Relaxed point defects in Cs2Ga2Te3S (C2/c)

Each is one defect in a periodic cell, named by the atoms that it adds and removes. Nearby atoms may have rearranged, and its site needn't be the most stable one. Unless it was free, the lattice is the bulk crystal's, which may come from another functional.

One interstitial Te atom (Cs16Ga16S8Te25, charge -2), relaxed in r2SCAN:
65
Lattice="11.687 0 0.0401 0 11.6918 0 -2.8842 0 17.4483" pbc="T T T"
Te 5.562 0.127 0.236
Te 1.994 0.706 1.391
Te 8.121 6.353 1.462
Cs 5.171 3.483 1.648
Cs 11.104 9.394 1.734
S 10.978 3.567 1.77
S 4.981 8.564 1.768
Cs 8.519 0.925 2.086
Cs 2.305 6.404 2.091
Ga 4.387 10.79 2.316
Ga 0.629 2.154 3.024
Ga 9.663 4.929 3.064
Ga 6.546 7.729 3.138
Te 5.23 0.694 4.294
Te 2.302 9.591 4.254
Te -0.658 6.624 4.427
Te 8.155 9.365 4.386
Te 2.297 3.493 4.538
Te 7.978 3.668 4.598
Te -0.604 0.568 4.714
Te 5.246 6.231 4.823
Ga 3.754 8.153 5.795
Ga 6.484 10.764 5.839
Ga 0.655 4.948 5.93
Ga 9.632 2.275 6.034
Cs 2.526 0.472 6.935
Cs -0.666 9.358 7.045
Cs 8.245 6.584 7.069
Cs 5.076 3.391 7.189
S 5.116 9.484 7.223
S -0.786 3.736 7.321
Te 2.172 6.571 7.444
Te 8.017 0.626 7.486
Te 6.542 5.214 10.041
Te 0.73 11.079 10.05
S 9.462 8.048 10.229
S 3.599 2.231 10.297
Cs 9.565 2.331 10.339
Cs 3.691 8.216 10.302
Cs 0.632 5.078 10.439
Cs 6.286 11.048 10.466
Ga -0.9 9.446 11.508
Ga 4.956 3.641 11.597
Ga 8.089 6.779 11.618
Ga 2.249 0.928 11.681
Te 9.325 11.16 12.837
Te 6.687 2.239 12.932
Te 3.55 5.415 12.866
Te 0.796 8.079 12.923
Te 9.46 5.11 13.076
Te 6.402 8.163 13.054
Te 0.612 2.303 13.17
Te 3.564 11.007 13.231
Ga 5.006 1.034 14.542
Ga 2.316 3.776 14.472
Ga -0.861 6.789 14.466
Ga 8.074 9.552 14.476
Cs 6.455 5.219 15.506
Cs 0.152 10.784 15.464
S 3.942 2.722 15.714
S -2.253 8.163 15.749
Cs -2.276 2.449 15.883
Te 0.738 5.322 16.058
Cs 3.599 8.473 16.122
Te 6.635 11.149 16.077

One interstitial Te atom (Cs16Ga16S8Te25, charge -1, atomic moments summing to 0.6 μB), relaxed in r2SCAN:
65
Lattice="11.687 0 0.0401 0 11.6918 0 -2.8842 0 17.4483" pbc="T T T"
Te 5.663 11.437 0.368
Te 2.053 0.738 1.381
Te 8.136 6.396 1.424
Cs 5.212 3.391 1.605
S 11.017 3.605 1.743
S 5.02 8.797 1.744
Cs 11.081 9.377 1.676
Cs 2.307 6.46 2.011
Cs 8.58 0.993 2.066
Ga 4.069 10.879 2.598
Ga 0.658 2.216 3.028
Ga 9.681 4.964 3.044
Ga 6.605 7.841 3.073
Te 5.235 0.781 4.347
Te 2.272 9.603 4.276
Te -0.656 6.663 4.416
Te 8.201 9.43 4.361
Te 2.34 3.55 4.503
Te 8.003 3.699 4.576
Te -0.571 0.6 4.679
Te 5.248 6.292 4.658
Ga 3.813 8.163 5.782
Ga 6.525 10.799 5.824
Ga 0.676 4.985 5.897
Ga 9.665 2.31 6.011
Cs 2.511 0.55 6.994
Cs 8.193 6.623 7.063
Cs -0.704 9.391 7.083
Cs 5.071 3.49 7.181
S 5.161 9.489 7.186
S -0.735 3.752 7.294
Te 2.208 6.622 7.396
Te 8.038 0.666 7.462
Te 6.55 5.176 10.074
Te 0.734 11.052 10.061
S 9.48 8.015 10.239
S 3.606 2.221 10.304
Cs 3.706 8.18 10.339
Cs 9.551 2.34 10.353
Cs 0.631 5.117 10.433
Cs 6.269 11.078 10.461
Ga -0.906 9.432 11.524
Ga 4.949 3.616 11.621
Ga 8.099 6.758 11.632
Ga 2.247 0.912 11.68
Te 9.302 11.144 12.835
Te 3.547 5.354 12.949
Te 0.785 8.054 12.94
Te 6.642 2.22 13.011
Te 0.585 2.294 13.133
Te 9.454 5.089 13.101
Te 6.409 8.133 13.061
Te 3.552 10.965 13.215
Ga 2.274 3.706 14.511
Ga -0.87 6.77 14.486
Ga 8.074 9.528 14.481
Ga 4.97 0.963 14.577
Cs 0.197 10.825 15.403
Cs 6.44 5.15 15.53
Cs -2.303 2.4 15.833
S 3.782 2.531 15.825
S -2.232 8.172 15.767
Cs 3.549 8.258 15.956
Te 0.709 5.267 16.082
Te 6.602 11.089 16.094

One interstitial Cs atom (Cs17Ga16S8Te24, charge +1), loosely relaxed in r2SCAN:
65
Lattice="11.687 0 0.0401 0 11.6918 0 -2.8842 0 17.4483" pbc="T T T"
Cs 5.909 11.624 0.084
Te 2.206 0.608 1.369
Te 8.115 6.459 1.426
S 4.785 8.984 1.689
Cs 11.074 9.316 1.686
S 11.092 3.651 1.778
Cs 5.262 3.764 1.757
Cs 2.153 6.479 2.005
Cs 8.739 1.187 2.073
Ga 0.763 2.235 3.037
Ga 6.47 7.966 2.972
Ga 3.694 10.648 2.96
Ga 9.672 4.994 3.089
Te 5.234 0.711 4.108
Te 8.165 9.507 4.187
Te 2.408 3.591 4.482
Te -0.701 6.651 4.528
Te 2.06 9.452 4.538
Te -0.491 0.572 4.618
Te 8.013 3.714 4.645
Te 5.212 6.363 4.571
Ga 6.545 10.828 5.745
Ga 0.695 4.947 5.92
Ga 3.819 8.105 5.895
Ga 9.73 2.278 5.987
Cs 2.482 0.627 7.038
Cs 8.016 6.799 7.095
S 5.185 9.545 7.14
Cs 5.119 3.484 7.181
Cs -0.787 9.423 7.201
S -0.609 3.599 7.299
Te 8.054 0.641 7.391
Te 2.267 6.528 7.457
Te 6.545 5.16 10.11
Te 0.765 11.031 10.163
S 9.426 8.079 10.276
S 3.638 2.125 10.407
Cs 9.591 2.264 10.36
Cs 3.694 8.195 10.395
Cs 0.743 4.944 10.465
Cs 6.329 11.055 10.532
Ga -0.912 9.41 11.58
Ga 4.986 3.576 11.656
Ga 8.108 6.745 11.655
Ga 2.271 0.853 11.805
Te 0.793 7.982 12.944
Te 9.309 11.113 12.947
Te 6.738 2.236 13.032
Te 3.584 5.307 12.984
Te 9.493 5.043 13.058
Te 6.405 8.103 13.103
Te 0.626 2.19 13.317
Te 3.574 10.963 13.449
Ga -0.867 6.696 14.492
Ga 8.064 9.458 14.538
Ga 5.098 1.035 14.598
Ga 2.312 3.704 14.577
Cs 0.111 10.557 15.496
Cs 6.627 5.183 15.56
Cs 3.519 7.88 15.795
S -2.266 8.056 15.804
Cs -2.251 2.372 15.87
S 3.956 2.655 15.88
Te 0.68 5.206 16.14
Te 6.63 11.106 16.192

One interstitial Ga atom (Cs16Ga17S8Te24, charge +3), loosely relaxed in r2SCAN:
65
Lattice="11.687 0 0.0401 0 11.6918 0 -2.8842 0 17.4483" pbc="T T T"
Cs 8.373 1.477 1.161
Te 2.201 0.671 1.322
Te 8.025 6.487 1.345
S 11.032 3.71 1.548
S 5.08 9.427 1.508
Cs 5.052 3.551 1.624
Cs 11.022 9.382 1.59
Cs 2.226 6.666 1.826
Ga 0.674 2.313 2.797
Ga 6.429 8.088 2.815
Ga 3.769 10.777 2.831
Ga 9.653 5.023 2.882
Te 5.188 0.707 4.404
Te 10.947 0.678 4.402
Te 2.299 3.57 4.353
Te 5.216 6.456 4.416
Te 10.914 6.651 4.427
Te 8.085 9.49 4.377
Ga 8.053 0.653 4.528
Te 8.03 3.621 4.472
Te 2.141 9.601 4.464
Ga 0.711 5.045 5.796
Ga 3.728 8.052 5.833
Ga 9.889 2.524 5.97
Ga 6.246 10.539 5.969
Te 8.057 0.663 7.231
Cs 2.227 0.82 7.155
Cs 5.016 3.614 7.165
Cs 8.072 6.639 7.17
Cs -0.718 9.351 7.16
S -0.54 3.744 7.297
S 5.03 9.296 7.343
Te 2.206 6.534 7.369
Te 6.557 5.086 10.096
Te 0.685 10.981 10.06
S 3.618 2.216 10.286
S 9.421 8.098 10.253
Cs 9.509 2.223 10.407
Cs 3.664 8.028 10.446
Cs 0.854 4.976 10.503
Cs 6.594 10.888 10.486
Ga 2.275 0.841 11.608
Ga 8.129 6.699 11.599
Ga -0.89 9.384 11.583
Ga 4.983 3.524 11.652
Te -2.137 5.028 12.958
Te 0.781 7.99 13.013
Te 3.675 10.842 13
Te 6.641 2.136 13.098
Te 0.593 2.18 13.073
Te 6.463 8.05 13.069
Te 9.458 11.041 13.121
Te 3.656 5.187 13.154
Ga 4.958 0.791 14.546
Ga -0.861 6.67 14.536
Ga 2.241 3.53 14.563
Ga 8.135 9.353 14.576
Cs 6.791 5.243 15.606
Cs 0.812 10.931 15.602
Cs -2.22 2.238 15.707
Cs 3.547 8.042 15.764
S 3.532 2.091 15.867
S -2.225 7.988 15.877
Te 0.671 5.106 16.11
Te 6.48 10.848 16.095

One interstitial Ga atom (Cs16Ga17S8Te24, charge +1), loosely relaxed in r2SCAN:
65
Lattice="11.687 0 0.0401 0 11.6918 0 -2.8842 0 17.4483" pbc="T T T"
Cs 0.862 5.849 0.809
Te 2.276 0.721 1.384
Te 8.107 6.54 1.394
S 10.637 3.289 1.703
Cs 5.222 3.693 1.67
Cs 11.248 9.54 1.689
S 5.124 9.429 1.768
Cs 8.043 0.802 1.907
Ga 3.325 7.564 2.539
Ga 0.612 2.224 2.943
Ga 9.543 4.91 3.024
Ga 6.673 8.134 3.013
Ga 3.811 10.955 3.028
Te 2.312 3.763 4.158
Te -0.69 6.647 4.27
Te 8.266 9.551 4.419
Te -0.627 0.575 4.501
Te 5.159 0.874 4.489
Te 5.236 6.499 4.488
Te 2.208 9.51 4.52
Te 7.929 3.676 4.601
Ga 0.699 5.03 5.757
Ga 9.694 2.302 5.932
Ga 6.561 10.87 5.892
Ga 3.904 8.182 6.009
Cs 2.161 1.004 7.058
Cs 8.221 6.621 7.092
Cs 5.055 3.598 7.212
S -0.598 3.69 7.155
Cs -0.708 9.387 7.178
S 5.283 9.498 7.287
Te 2.261 6.554 7.383
Te 8.118 0.711 7.463
Te 6.625 5.167 10.12
Te 0.763 11.024 10.077
S 3.611 2.247 10.288
S 9.496 8.041 10.338
Cs 9.607 2.324 10.432
Cs 3.77 8.142 10.39
Cs 0.724 5.056 10.518
Cs 6.61 10.854 10.515
Ga 5.002 3.571 11.616
Ga -0.822 9.419 11.6
Ga 2.314 0.883 11.665
Ga 8.168 6.707 11.718
Te 6.693 2.153 12.991
Te 3.626 5.26 13.028
Te 0.897 8.042 12.972
Te 9.489 11.125 13.035
Te 3.688 10.91 13.115
Te 0.659 2.208 13.18
Te -2.167 5.058 13.184
Te 6.495 8.045 13.198
Ga -0.75 6.775 14.509
Ga 8.171 9.48 14.549
Ga 5.048 0.881 14.561
Ga 2.351 3.594 14.564
Cs 6.362 4.899 15.559
Cs 0.715 10.864 15.584
Cs -2.277 2.136 15.732
Cs 3.629 8.148 15.818
S -2.027 8.25 15.816
S 3.747 2.28 15.904
Te 0.857 5.259 16.097
Te 6.595 11.008 16.146

One interstitial Ga atom (Cs16Ga17S8Te24, charge +2, atomic moments summing to 0.6 μB), relaxed in r2SCAN:
65
Lattice="11.687 0 0.0401 0 11.6918 0 -2.8842 0 17.4483" pbc="T T T"
Cs 8.37 1.473 1.16
Te 2.199 0.668 1.33
Te 8.026 6.486 1.348
S 5.074 9.427 1.527
Cs 5.064 3.539 1.609
S 11.028 3.706 1.559
Cs 11.012 9.384 1.581
Cs 2.213 6.668 1.788
Ga 0.677 2.313 2.814
Ga 6.426 8.079 2.828
Ga 9.651 5.025 2.894
Ga 3.749 10.769 2.855
Te 2.314 3.597 4.34
Te -0.7 0.67 4.381
Te 5.142 0.708 4.419
Te 5.192 6.438 4.406
Te 10.931 6.659 4.423
Te 8.086 9.45 4.387
Ga 8.049 0.649 4.479
Te 8.024 3.651 4.481
Te 2.11 9.565 4.46
Ga 0.707 5.037 5.798
Ga 3.723 8.046 5.831
Ga 9.868 2.502 5.963
Ga 6.252 10.548 5.95
Cs 2.211 0.824 7.137
Te 8.052 0.662 7.222
Cs 5.016 3.598 7.181
Cs 8.06 6.643 7.164
Cs -0.733 9.349 7.175
S -0.543 3.73 7.286
S 5.033 9.295 7.325
Te 2.203 6.527 7.374
Te 6.562 5.091 10.097
Te 0.694 10.983 10.064
S 3.626 2.221 10.296
S 9.437 8.093 10.267
Cs 9.516 2.219 10.422
Cs 3.67 8.034 10.464
Cs 6.598 10.915 10.546
Cs 0.841 5.004 10.568
Ga 2.281 0.843 11.621
Ga 8.136 6.699 11.619
Ga -0.874 9.383 11.606
Ga 4.992 3.531 11.67
Te 9.536 5.018 13.014
Te 0.802 8.004 13.033
Te 3.663 10.84 13.014
Te 0.597 2.18 13.075
Te 6.656 2.155 13.111
Te 6.463 8.047 13.071
Te 9.474 11.048 13.126
Te 3.669 5.199 13.159
Ga 4.971 0.79 14.52
Ga 2.247 3.538 14.536
Ga -0.853 6.667 14.508
Ga 8.139 9.357 14.548
Cs 6.765 5.23 15.556
Cs 0.801 10.932 15.554
Cs -2.217 2.24 15.686
Cs 3.553 8.055 15.744
S 3.547 2.102 15.847
S -2.225 7.985 15.858
Te 0.673 5.103 16.101
Te 6.494 10.855 16.089

S in place of one Cs atom (Cs15Ga16S9Te24, charge +1), relaxed in r2SCAN:
64
Lattice="11.687 0 0.0401 0 11.6918 0 -2.8842 0 17.4483" pbc="T T T"
Te 2.215 0.72 1.371
Te 8.042 6.535 1.404
S 11.087 3.781 1.51
S 5.211 9.598 1.491
Cs 7.694 0.561 1.584
Cs 1.889 6.442 1.628
Cs 11.026 9.411 1.592
Cs 5.212 3.65 1.683
Ga 0.742 2.462 2.795
Ga 3.915 10.945 2.829
Ga 9.682 5.017 2.918
Ga 6.506 8.215 2.882
Te 4.866 6.687 4.21
Te -0.657 0.728 4.305
Te 8.155 3.385 4.258
Te 2.318 3.64 4.441
Te 2.199 9.549 4.353
Te 8.2 9.506 4.363
Te 5.066 0.837 4.494
Te 10.923 6.711 4.451
S 1.409 11.64 5.381
Ga 0.642 5.054 5.826
Ga 6.537 10.861 5.827
Ga 9.675 2.36 6.103
Ga 3.859 8.176 6.083
Cs 7.908 6.488 6.919
S -0.738 3.794 7.253
Cs -0.794 9.432 7.294
S 5.308 9.454 7.253
Cs 4.66 3.176 7.419
Te 2.192 6.624 7.446
Te 8.093 0.716 7.46
Te 6.586 5.142 10.135
Te 0.824 11.047 10.116
S 9.478 8.119 10.305
S 3.644 2.239 10.492
Cs 9.657 2.265 10.493
Cs 3.761 8.173 10.471
Cs 0.889 4.943 10.595
Cs 6.592 10.938 10.627
Ga -0.791 9.441 11.594
Ga 8.187 6.737 11.662
Ga 2.314 0.848 11.781
Ga 5.046 3.586 11.753
Te 0.875 8.011 12.999
Te 6.749 2.189 13.123
Te -2.121 5.06 13.065
Te -2.151 11.095 13.082
Te 3.697 5.271 13.195
Te 6.525 8.054 13.178
Te 3.712 10.89 13.226
Te 0.67 2.188 13.292
Ga -0.773 6.719 14.53
Ga 5.075 0.897 14.623
Ga 2.379 3.577 14.649
Ga 8.22 9.413 14.586
Cs 6.642 5.08 15.647
Cs 0.687 10.799 15.629
Cs -2.212 2.281 15.762
Cs 3.632 8.095 15.795
S -2.099 8.079 15.905
S 3.787 2.283 15.998
Te 0.78 5.186 16.137
Te 6.674 11.004 16.141

S in place of one Cs atom (Cs15Ga16S9Te24, charge -1), loosely relaxed in r2SCAN:
64
Lattice="11.687 0 0.0401 0 11.6918 0 -2.8842 0 17.4483" pbc="T T T"
S 3.721 1.88 0.442
Te 8.113 6.582 1.392
Cs 7.242 1.086 1.543
Te 2.122 0.532 1.555
S 11.037 3.711 1.65
S 5.101 9.444 1.665
Cs 10.948 9.355 1.693
Cs 2.286 6.381 1.861
Ga 0.594 2.342 3.007
Ga 9.606 5.001 2.977
Ga 6.508 8.088 2.961
Ga 3.812 10.716 3.105
Te 10.914 0.59 4.354
Te 2.357 3.609 4.396
Te 7.932 3.637 4.411
Te 5.178 6.378 4.392
Te 8.152 9.524 4.363
Te -0.721 6.621 4.454
Te 2.102 9.394 4.504
Te 5.036 0.776 4.554
Ga 9.594 2.273 5.854
Ga 0.661 4.924 5.858
Ga 3.85 8.029 5.889
Ga 6.472 10.782 5.896
Cs 8.024 6.628 6.932
Cs 2.095 0.804 6.958
Cs -0.794 9.417 7.134
S -0.69 3.556 7.183
Cs 5.114 3.562 7.161
S 5.202 9.368 7.252
Te 8.053 0.681 7.434
Te 2.247 6.469 7.437
Te 6.672 5.238 10.109
Te 0.776 11.051 10.087
S 3.674 2.278 10.259
Cs 9.64 2.32 10.385
S 9.495 8.135 10.367
Cs 3.79 8.157 10.365
Cs 0.736 5.1 10.525
Cs 6.733 10.802 10.541
Ga 2.379 0.918 11.639
Ga 5.067 3.606 11.597
Ga -0.798 9.479 11.646
Ga 8.205 6.759 11.744
Te 6.808 2.196 12.919
Te 3.701 5.324 12.984
Te 0.908 8.07 12.985
Te 3.781 10.926 13.047
Te 0.705 2.262 13.11
Te -2.14 11.158 13.111
Te -2.097 5.112 13.158
Te 6.565 8.081 13.286
Ga 5.157 0.922 14.466
Ga 2.381 3.673 14.505
Ga -0.681 6.771 14.59
Ga 8.254 9.492 14.675
Cs 0.806 10.947 15.639
S 3.872 2.371 15.722
Cs 6.512 4.91 15.675
Cs -2.006 2.402 15.928
S -1.997 8.181 15.929
Cs 3.651 8.156 15.858
Te 0.93 5.278 16.111
Te 6.668 11.146 16.167

S in place of one Cs atom (Cs15Ga16S9Te24, charge -3), loosely relaxed in r2SCAN:
64
Lattice="11.687 0 0.0401 0 11.6918 0 -2.8842 0 17.4483" pbc="T T T"
S 5.026 3.721 1.31
Te 2.072 0.52 1.376
Te 8.196 6.657 1.388
Cs 7.492 1.353 1.59
S 10.953 3.636 1.613
S 5.048 9.399 1.606
Cs 11.003 9.423 1.659
Cs 2.418 6.478 1.858
Ga 0.641 2.257 2.886
Ga 6.485 8.086 2.92
Ga 3.739 10.804 2.947
Ga 9.612 5.002 2.962
Te 2.345 3.625 4.298
Te 8.126 9.544 4.322
Te 10.926 0.624 4.396
Te 5.051 0.797 4.434
Te 5.18 6.413 4.434
Te -0.68 6.62 4.418
Te 7.948 3.734 4.52
Te 2.135 9.473 4.519
Ga 0.679 4.893 5.82
Ga 6.453 10.829 5.845
Ga 9.636 2.321 5.882
Ga 3.871 8.1 5.892
Cs 2.134 0.861 6.926
Cs 8.04 6.711 6.987
Cs 5.069 3.54 7.074
Cs -0.783 9.431 7.081
S -0.648 3.581 7.233
S 5.211 9.449 7.269
Te 8.035 0.711 7.406
Te 2.249 6.474 7.391
Te 6.482 5.235 10.035
Te 0.677 11.137 10.013
S 3.538 2.288 10.242
S 9.391 8.124 10.265
Cs 9.6 2.338 10.395
Cs 3.714 8.131 10.383
Cs 0.76 4.984 10.541
Cs 6.659 10.747 10.491
Ga 2.274 0.894 11.624
Ga 4.96 3.598 11.564
Ga -0.858 9.416 11.574
Ga 8.155 6.715 11.684
Te 6.73 2.157 12.821
Te 0.823 8 12.861
Te -2.128 5.099 13.035
Te 3.684 10.86 12.993
Te 3.61 5.228 13.082
Te 9.463 11.115 13.059
Te 0.695 2.209 13.227
Te 6.497 8.054 13.217
Ga 5.15 0.802 14.38
Ga 2.439 3.506 14.695
Ga 8.168 9.476 14.653
Ga -0.592 6.584 14.84
Cs 6.528 4.951 15.602
Cs 0.602 10.73 15.58
S 3.97 2.173 15.738
Cs 3.498 8.026 15.818
Cs -2.085 2.439 15.85
S -2.153 8.241 15.918
Te 6.591 11.113 16.121
Te 1.258 4.717 16.731

S in place of one Ga atom (Cs16Ga15S9Te24, charge +1), loosely relaxed in r2SCAN:
64
Lattice="11.687 0 0.0401 0 11.6918 0 -2.8842 0 17.4483" pbc="T T T"
Te 2.369 0.967 1.393
Te 8.309 6.648 1.408
Cs 5.344 3.673 1.492
Cs 11.177 9.448 1.511
S 5.245 9.589 1.501
Cs 7.913 0.666 1.723
S 11.064 3.721 1.716
Cs 2.01 6.36 1.895
Ga 6.516 8.145 2.835
Ga 3.816 10.859 2.845
Ga 0.613 2.234 2.954
Ga 9.587 4.944 3.014
Te 5.126 6.459 4.215
Te 2.143 9.476 4.239
Te 10.951 0.437 4.261
Te 5.129 0.851 4.339
Te 8.201 9.482 4.306
Te 7.814 3.636 4.357
Te 2.112 3.517 4.727
Te 10.861 6.465 4.773
Ga 9.348 1.965 5.569
Ga 3.84 8.16 5.751
Ga 6.508 10.839 5.797
S 0.271 4.603 6.119
Cs 2.464 0.374 7.046
S -1.035 3.256 7.001
Cs 7.685 6.847 7.066
S 5.19 9.505 7.099
Cs 5.045 3.619 7.227
Cs -0.717 9.406 7.199
Te 2.395 6.752 7.314
Te 8.011 0.639 7.381
Te 6.628 5.164 10.133
Te 0.725 11.083 10.116
S 3.631 2.268 10.324
S 9.456 8.138 10.318
Cs 0.861 5.078 10.446
Cs 3.782 8.177 10.42
Cs 9.571 2.284 10.467
Cs 6.627 10.894 10.597
Ga -0.835 9.45 11.624
Ga 2.314 0.91 11.691
Ga 5.013 3.6 11.662
Ga 8.176 6.751 11.692
Te 6.706 2.201 13.044
Te 0.877 8.055 12.991
Te -2.096 5.088 13.056
Te 3.658 5.291 13.097
Te 3.691 10.926 13.127
Te 9.513 11.12 13.131
Te 0.668 2.263 13.183
Te 6.518 8.076 13.195
Ga -0.763 6.756 14.523
Ga 5.06 0.896 14.564
Ga 2.345 3.632 14.597
Ga 8.198 9.448 14.605
Cs 6.611 5.063 15.595
Cs 0.723 10.893 15.644
Cs -2.232 2.32 15.781
Cs 3.636 8.136 15.828
S 3.756 2.294 15.907
S -2.089 8.115 15.877
Te 0.765 5.235 16.132
Te 6.626 11.039 16.143

Te in place of one Cs atom (Cs15Ga16S8Te25, charge +1), loosely relaxed in r2SCAN:
64
Lattice="11.687 0 0.0401 0 11.6918 0 -2.8842 0 17.4483" pbc="T T T"
Te 2.159 0.664 1.345
Te 8.017 6.524 1.374
S 10.803 3.597 1.51
S 5.115 9.394 1.482
Cs 5.146 3.574 1.629
Cs 2.265 6.837 1.631
Cs 7.996 0.839 1.667
Cs 10.978 9.403 1.668
Ga 0.487 2.305 2.757
Ga 3.789 10.73 2.774
Ga 9.54 4.966 2.935
Ga 6.453 8.079 2.903
Te 5.063 6.423 4.346
Te -0.677 6.614 4.27
Te 8.099 9.542 4.285
Te 2.176 3.609 4.378
Te 7.878 3.604 4.406
Te -0.733 0.659 4.472
Te 5.045 0.689 4.461
Te 2.165 9.523 4.524
Te 2.181 0.754 5.218
Ga 0.525 5.006 5.915
Ga 9.533 2.354 5.96
Ga 3.841 8.045 5.951
Ga 6.505 10.726 5.952
Cs 8.068 6.574 6.97
S -0.895 3.773 7.239
Cs -0.747 9.479 7.222
S 5.252 9.314 7.263
Te 8.003 0.699 7.446
Cs 4.762 3.299 7.396
Te 2.158 6.529 7.42
Te 0.836 11.071 10.115
Te 6.6 5.161 10.15
S 9.498 8.15 10.308
Cs 3.743 8.161 10.443
S 3.672 2.266 10.469
Cs 9.642 2.25 10.466
Cs 0.9 4.939 10.621
Cs 6.583 10.948 10.647
Ga -0.774 9.466 11.596
Ga 8.208 6.758 11.657
Ga 2.343 0.873 11.763
Ga 5.065 3.599 11.756
Te 0.884 8.031 13.007
Te 6.764 2.209 13.142
Te -2.114 5.072 13.056
Te -2.145 11.099 13.094
Te 3.717 5.279 13.206
Te 6.546 8.065 13.179
Te 3.72 10.904 13.211
Te 0.699 2.195 13.286
Ga -0.762 6.724 14.523
Ga 5.091 0.892 14.623
Ga 2.397 3.584 14.647
Ga 8.223 9.427 14.602
Cs 0.723 10.828 15.634
Cs 6.689 5.119 15.659
Cs -2.194 2.286 15.769
Cs 3.659 8.112 15.779
S -2.089 8.079 15.899
S 3.786 2.266 15.994
Te 0.767 5.171 16.133
Te 6.662 10.997 16.165

Te in place of one Cs atom (Cs15Ga16S8Te25, charge -1), relaxed in r2SCAN:
64
Lattice="11.687 0 0.0401 0 11.6918 0 -2.8842 0 17.4483" pbc="T T T"
Te 3.342 2.95 0.263
Te 8.098 6.609 1.415
Te 2.026 0.565 1.505
S 5.104 9.536 1.606
Cs 7.555 1.231 1.68
S 10.866 3.649 1.681
Cs 2.195 6.335 1.781
Cs 10.987 9.378 1.75
Ga 6.456 8.149 2.927
Ga 0.532 2.317 2.995
Ga 9.543 5.015 3.031
Ga 3.77 10.81 3.022
Te 5.109 6.439 4.338
Te 8.112 9.571 4.331
Te 10.852 0.634 4.44
Te 2.287 3.622 4.379
Te 5.039 0.838 4.48
Te 10.948 6.637 4.503
Te 2.1 9.459 4.468
Te 7.88 3.73 4.558
Ga 9.568 2.327 5.935
Ga 0.628 4.931 5.874
Ga 3.814 8.084 5.863
Ga 6.441 10.844 5.866
Cs 7.95 6.752 6.925
Cs 2.111 0.809 6.958
Cs 5.041 3.607 7.133
Cs -0.796 9.434 7.092
S 5.178 9.417 7.225
S -0.689 3.587 7.257
Te 2.217 6.515 7.42
Te 7.993 0.709 7.463
Te 6.769 5.155 10.092
Te 0.777 10.97 10.117
S 3.662 2.24 10.196
Cs 3.8 8.116 10.346
Cs 9.688 2.263 10.374
S 9.594 8.023 10.433
Cs 0.661 5.204 10.544
Cs 6.802 10.714 10.532
Ga 5.085 3.541 11.516
Ga 2.374 0.908 11.608
Ga -0.745 9.402 11.717
Ga 8.246 6.666 11.779
Te 6.809 2.127 12.851
Te 3.763 5.254 12.927
Te 3.771 10.88 12.975
Te 0.714 2.269 13.094
Te 6.572 8.017 13.25
Te 0.941 8.074 13.171
Te -2.094 11.064 13.188
Te -2.09 5.007 13.251
Ga 5.181 0.831 14.407
Ga 2.482 3.593 14.454
Ga -0.714 6.715 14.65
Ga 8.257 9.378 14.691
S 3.899 2.239 15.708
Cs 6.473 4.957 15.689
Cs -2.525 2.101 15.83
Cs 1.048 11.282 15.779
Cs 3.721 8.298 15.896
S -2.078 8.043 15.999
Te 1.227 5.363 16.071
Te 6.575 10.977 16.143

Te in place of one Cs atom (Cs15Ga16S8Te25, charge -3), loosely relaxed in r2SCAN:
64
Lattice="11.687 0 0.0401 0 11.6918 0 -2.8842 0 17.4483" pbc="T T T"
Te 2.247 0.749 1.275
Te 8.104 6.531 1.28
S 5.115 9.478 1.431
Cs 5.182 3.597 1.618
S 10.968 3.682 1.595
Cs 11.149 9.449 1.616
Cs 8.173 0.972 1.808
Cs 2.094 6.554 1.844
Ga 6.497 8.144 2.765
Ga 3.818 10.835 2.814
Ga 0.666 2.299 2.869
Ga 9.608 5.03 2.956
Te 8.258 9.503 4.104
Te 5.182 0.809 4.232
Te 5.165 6.432 4.185
Te 2.325 3.641 4.313
Te 2.156 9.521 4.287
Te -0.643 0.641 4.351
Te 10.942 6.698 4.444
Te 7.945 3.713 4.459
Ga 6.618 10.838 5.616
Ga 3.83 8.108 5.677
Ga 9.675 2.322 5.834
Ga 0.659 4.99 5.796
S 5.419 9.32 6.894
Cs 7.942 6.654 6.964
S -0.745 3.724 7.149
Cs -0.366 9.667 7.187
Te 8.111 0.647 7.303
Te 2.284 6.538 7.301
Cs 4.474 2.787 7.363
Te 3.235 10.924 8.331
Te 1.045 0.053 9.885
Te 6.389 5.038 10.146
S 8.947 7.907 10.098
Cs 9.523 2.232 10.418
Cs 3.681 8.018 10.538
Cs 6.548 10.849 10.521
S 3.63 2.557 10.636
Cs 0.871 4.915 10.55
Ga -1.11 9.542 10.918
Ga 7.94 6.626 11.596
Ga 2.378 1.093 11.807
Ga 5.029 3.727 11.941
Te 0.639 8.143 12.764
Te 9.497 5.049 13.029
Te 9.453 11.117 13.103
Te 6.687 2.21 13.235
Te 6.416 8.048 13.225
Te 3.652 10.969 13.168
Te 0.617 2.234 13.368
Te 3.631 5.35 13.42
Ga -0.83 6.804 14.371
Ga 8.163 9.464 14.54
Ga 4.996 0.884 14.692
Ga 2.288 3.604 14.778
Cs 0.558 10.733 15.532
Cs 6.782 5.19 15.684
Cs -2.293 2.274 15.792
S -2.172 8.07 15.836
Cs 3.493 8.191 15.803
S 3.682 2.239 16.082
Te 0.63 5.239 16.15
Te 6.505 10.94 16.203
